Relaxed surfaces of Zr3ScN4 (Cmmm)

Miller indices refer to the conventional cell with roughly a = 6.5 Å, b = 9.1 Å, c = 3.2 Å. A slab's termination, or an adsorbate's site, needn't be the most stable one. Unless it was free, the lattice is the bulk crystal's, which may come from another functional.

A (010) slab (12 N, 3 Sc and 9 Zr atoms), relaxed in r2SCAN with the first 8 atoms held:
24
Lattice="3.2273 0 0 0 6.4542 0 0 0 26.4196" pbc="T T F"
N 0 0 12.094
Zr 1.614 1.614 12.078
N 0 3.227 12.061
Zr 1.614 4.841 12.078
Sc 0 0 14.358
N 1.614 1.601 14.358
Zr 0 3.227 14.358
N 1.614 4.853 14.358
N 0 0 7.45
N 0 3.227 7.517
Zr 1.614 1.601 7.646
Zr 1.614 4.853 7.646
Zr 0 0 9.812
N 1.614 1.647 9.786
Sc 0 3.227 9.827
N 1.614 4.808 9.786
Zr 1.614 1.651 16.609
Zr 1.614 4.804 16.609
N 0 0 16.678
N 0 3.227 16.689
Zr 0 0 18.819
Sc 0 3.227 18.846
N 1.614 1.588 18.926
N 1.614 4.866 18.926

A (201) slab (20 N, 5 Sc and 15 Zr atoms), relaxed in r2SCAN:
40
Lattice="6.4525 0 0 0.0039 6.4525 0 0 0 24.1452" pbc="T T F"
N 0.001 0.001 7.468
N 3.217 0.003 7.475
N 0.005 3.217 7.475
N 3.212 3.211 7.514
Zr 1.613 1.612 7.612
Zr 4.847 1.599 7.621
Zr 1.602 4.846 7.621
Sc 4.835 4.832 7.585
N 1.623 1.622 9.763
N 4.818 1.632 9.786
Sc 3.235 3.233 9.815
Zr 6.439 3.237 9.799
N 1.635 4.817 9.786
N 4.823 4.82 9.761
Zr 3.241 6.437 9.799
Zr 6.443 6.439 9.803
N 3.213 3.211 12.049
N 0.015 0.015 12.096
N 3.209 0.017 12.073
Sc 1.614 1.613 12.073
Zr 4.84 1.613 12.073
N 0.019 3.209 12.073
Zr 1.616 4.839 12.073
Zr 4.842 4.839 12.073
Zr 3.241 3.239 14.342
Zr 6.443 3.241 14.346
Zr 3.245 6.441 14.346
Sc 6.449 6.445 14.331
N 1.605 1.604 14.382
N 4.863 1.594 14.36
N 1.597 4.862 14.36
N 4.862 4.859 14.384
Zr 1.615 1.614 16.534
Zr 4.834 1.627 16.524
Zr 1.63 4.833 16.524
N 0.015 0.015 16.631
Sc 4.85 4.847 16.56
N 3.223 0.009 16.67
N 0.011 3.223 16.67
N 3.227 3.225 16.677
